Relaxed structures: P42/nmc HfO2(100) on C2/c NdNbO4(010)

3 cells of HfO2(100) on 2 of NdNbO4(010), with [001] along [001]; the film is strained by +5.0% and −2.9% in the plane and −0.9% along its normal. The learned potential PET-MAD placed the film on the substrate, for up to three pairs of terminations. DFT then relaxed up to 6 Å on each side of the interface, with the rest of the substrate held and the rest of the film rigid, and the same atoms of each slab alone.

The interface (33 Hf, 16 Nb, 16 Nd and 130 O atoms), relaxed in r2SCAN+rVV10:
195
Lattice="5.1568 0 0 0.8129 10.8945 0 0 0 56" pbc="T T F"
O 2.911 1.066 7.293
O 5.232 4.4 7.293
O 3.317 6.513 7.293
O 5.638 9.848 7.293
Nd 1.49 2.729 8.169
Nd 1.897 8.176 8.169
Nb 3.866 0.007 8.428
Nb 4.272 5.454 8.428
O 5.106 1.259 9.231
O 3.04 4.194 9.229
O 5.512 6.707 9.231
O 3.446 9.642 9.229
O 2.456 1.32 10.024
O 0.532 4.132 10.024
O 2.862 6.767 10.024
O 0.938 9.579 10.024
Nb 1.289 0.003 10.8
Nb 1.696 5.45 10.8
Nd 4.072 2.727 11.132
Nd 4.478 8.175 11.132
O 0.121 0.816 11.982
O 2.858 4.633 11.984
O 0.528 6.263 11.982
O 3.265 10.08 11.984
O 2.678 1.895 13.046
O 0.307 3.552 13.046
O 3.084 7.342 13.046
O 0.714 9 13.046
Nd 3.868 0 13.926
Nd 4.274 5.447 13.926
Nb 1.492 2.724 14.202
Nb 1.899 8.171 14.202
O 0.352 1.416 15.019
O 2.633 4.031 15.019
O 0.758 6.863 15.019
O 3.039 9.479 15.019
O 2.93 1.416 15.752
O 5.211 4.031 15.752
O 3.337 6.863 15.752
O 5.618 9.479 15.752
Nb 4.071 2.724 16.569
Nb 4.477 8.171 16.569
Nd 1.289 0 16.845
Nd 1.696 5.447 16.845
O 5.256 1.895 17.725
O 2.886 3.552 17.725
O 5.662 7.342 17.725
O 3.292 9 17.725
O 2.682 0.829 18.689
O 5.459 4.619 18.689
O 3.089 6.276 18.689
O 5.866 10.066 18.689
Nd 1.492 2.724 19.57
Nd 1.899 8.171 19.57
Nb 3.868 0 19.846
Nb 4.274 5.447 19.846
O 5.008 1.308 20.662
O 3.134 4.14 20.662
O 5.415 6.755 20.662
O 3.54 9.587 20.662
O 2.43 1.308 21.395
O 0.555 4.14 21.395
O 2.836 6.755 21.395
O 0.962 9.587 21.395
Nb 1.289 0 22.212
Nb 1.696 5.447 22.212
Nd 4.071 2.724 22.488
Nd 4.477 8.171 22.488
O 0.104 0.829 23.368
O 2.881 4.619 23.368
O 0.51 6.276 23.368
O 3.287 10.066 23.368
O 2.662 1.869 24.334
O 0.304 3.546 24.349
O 3.043 7.343 24.332
O 0.737 8.996 24.367
Nd 4.239 5.48 25.205
Nd 4.73 10.876 25.235
Nb 1.495 2.712 25.489
Nb 1.907 8.168 25.571
O 2.698 3.975 26.302
O 0.546 6.962 26.325
O 3.296 9.342 26.296
O 0.289 1.497 26.397
O 2.87 1.362 26.992
O 5.269 4.128 27.005
O 3.028 6.93 27.018
O 0.799 9.381 27.094
Nb 4.042 2.763 27.623
Nb 4.471 8.159 27.655
Nd 1.626 5.392 28.328
Nd 1.33 0.136 28.463
O 2.826 3.395 28.904
O 4.851 6.744 28.878
O 3.979 9.483 28.871
O 5.07 2.184 29.057
O 0.258 0.047 30.435
O 2.736 0.716 30.514
O 1.248 5.242 30.573
Hf 3.71 2.554 30.758
O 3.432 8.044 30.904
O 0.786 8.153 30.901
Hf 4.681 6.419 31.037
Hf 4.606 9.761 30.986
O 3.807 4.531 31.161
O 2.145 2.692 32.07
Hf 1.244 0.747 32.183
O 4.791 2.096 32.339
Hf 2.036 4.735 32.477
Hf 2.065 8.187 32.462
O 3.261 9.951 32.608
O 0.638 6.364 32.743
O 3.202 6.398 32.736
O 5.838 9.996 32.665
O 3.499 4.337 34.246
O 0.921 1.025 34.251
O 0.949 4.38 34.284
Hf 4.474 2.45 34.413
Hf 4.625 6.073 34.419
O 1.35 8.214 34.377
O 3.923 8.017 34.53
Hf 4.911 9.742 34.471
O 3.443 0.784 34.571
Hf 1.795 0.9 36.132
O 0.328 2.598 36.132
O 2.913 2.623 36.134
Hf 2.066 4.532 36.132
O 0.599 6.229 36.132
O 3.184 6.255 36.134
Hf 2.337 8.164 36.132
O 0.869 9.861 36.132
O 3.455 9.886 36.134
O 0.757 0.804 37.898
O 3.328 0.785 37.898
Hf 4.447 2.508 37.898
O 1.028 4.435 37.898
O 3.599 4.416 37.898
Hf 4.718 6.14 37.898
O 3.87 8.048 37.898
O 1.299 8.067 37.898
Hf 4.989 9.771 37.898
Hf 1.795 0.9 39.663
O 0.328 2.598 39.663
O 2.913 2.623 39.664
Hf 2.066 4.532 39.663
O 0.599 6.229 39.663
O 3.184 6.255 39.664
Hf 2.337 8.164 39.663
O 0.869 9.861 39.663
O 3.455 9.886 39.664
O 0.757 0.804 41.428
O 3.328 0.785 41.429
Hf 4.447 2.508 41.429
O 1.028 4.435 41.428
O 3.599 4.416 41.429
Hf 4.718 6.14 41.429
O 3.87 8.048 41.429
O 1.299 8.067 41.428
Hf 4.989 9.771 41.429
Hf 1.795 0.9 43.193
O 0.328 2.598 43.193
O 2.913 2.623 43.194
Hf 2.066 4.532 43.193
O 0.599 6.229 43.193
O 3.184 6.255 43.194
Hf 2.337 8.164 43.193
O 0.869 9.861 43.193
O 3.455 9.886 43.194
O 3.364 0.743 44.861
Hf 4.394 2.454 44.871
O 3.635 4.374 44.861
Hf 4.665 6.086 44.871
O 3.906 8.006 44.861
Hf 4.936 9.718 44.871
O 0.809 0.92 45.017
O 1.08 4.551 45.017
O 1.351 8.183 45.017
O 5.315 2.722 46.738
O 5.586 6.354 46.738
O 5.857 9.985 46.738
O 2.703 2.575 46.786
O 2.974 6.207 46.786
O 3.245 9.838 46.786
Hf 1.463 0.84 47.006
Hf 1.734 4.472 47.006
Hf 2.005 8.103 47.006
Hf 4.101 2.516 48.292
Hf 4.372 6.147 48.292
Hf 4.643 9.779 48.292
O 2.953 0.775 48.57
O 0.266 0.941 48.601
O 3.224 4.407 48.57
O 0.537 4.572 48.601
O 3.494 8.038 48.57
O 0.808 8.204 48.601

The strained slab of P42/nmc HfO2(100) alone (33 Hf and 66 O atoms), relaxed in r2SCAN+rVV10:
99
Lattice="5.1568 0 0 0.8129 10.8945 0 0 0 32" pbc="T T F"
O 3.163 7.952 7.048
O 5.633 7.966 7.033
O 0.623 1.319 7.136
O 3.138 4.474 7.107
O 0.426 4.468 7.158
O 3.25 0.755 7.259
Hf 4.297 6.196 7.405
Hf 4.371 9.634 7.381
Hf 4.333 2.68 7.45
Hf 1.786 8.039 8.635
Hf 1.749 4.492 8.705
Hf 1.663 0.984 8.777
O 3.005 9.806 8.826
O 5.584 6.311 8.943
O 5.641 9.767 8.862
O 2.87 2.678 8.971
O 2.992 6.239 8.981
O 0.296 2.799 9.111
O 3.247 0.734 10.719
O 0.7 0.802 10.678
O 1.164 4.64 10.694
O 1.351 8.162 10.682
Hf 4.362 2.431 10.83
Hf 4.674 6.108 10.836
Hf 4.958 9.73 10.83
O 3.711 4.367 10.913
O 3.93 8.032 10.888
Hf 1.797 0.895 12.509
O 0.329 2.593 12.509
O 2.915 2.618 12.511
Hf 2.068 4.527 12.509
O 0.6 6.224 12.509
O 3.186 6.25 12.511
Hf 2.339 8.159 12.509
O 0.871 9.856 12.509
O 3.457 9.881 12.511
O 0.758 0.799 14.275
O 3.33 0.78 14.275
Hf 4.449 2.503 14.275
O 1.029 4.43 14.275
O 3.601 4.411 14.275
Hf 4.72 6.135 14.275
O 3.872 8.043 14.275
O 1.3 8.062 14.275
Hf 4.991 9.766 14.275
Hf 1.797 0.895 16.04
O 0.329 2.593 16.04
O 2.915 2.618 16.041
Hf 2.068 4.527 16.04
O 0.6 6.224 16.04
O 3.186 6.25 16.041
Hf 2.339 8.159 16.04
O 0.871 9.856 16.04
O 3.457 9.881 16.041
O 0.758 0.799 17.805
O 3.33 0.78 17.806
Hf 4.449 2.503 17.806
O 1.029 4.43 17.805
O 3.601 4.411 17.806
Hf 4.72 6.135 17.806
O 3.872 8.043 17.806
O 1.3 8.062 17.805
Hf 4.991 9.766 17.806
Hf 1.797 0.895 19.57
O 0.329 2.593 19.57
O 2.915 2.618 19.571
Hf 2.068 4.527 19.57
O 0.6 6.224 19.57
O 3.186 6.25 19.571
Hf 2.339 8.159 19.57
O 0.871 9.856 19.57
O 3.457 9.881 19.571
O 3.366 0.738 21.238
Hf 4.395 2.449 21.248
O 3.637 4.369 21.238
Hf 4.666 6.081 21.248
O 3.908 8.001 21.238
Hf 4.937 9.713 21.248
O 0.811 0.915 21.394
O 1.081 4.546 21.394
O 1.352 8.178 21.394
O 5.317 2.717 23.115
O 5.588 6.349 23.115
O 5.859 9.98 23.115
O 2.704 2.57 23.163
O 2.975 6.202 23.163
O 3.246 9.833 23.163
Hf 1.464 0.835 23.383
Hf 1.735 4.467 23.383
Hf 2.006 8.098 23.383
Hf 4.102 2.511 24.669
Hf 4.373 6.142 24.669
Hf 4.644 9.774 24.669
O 2.954 0.77 24.947
O 3.225 4.402 24.947
O 3.496 8.033 24.947
O 0.267 0.936 24.978
O 0.538 4.567 24.978
O 0.809 8.199 24.978
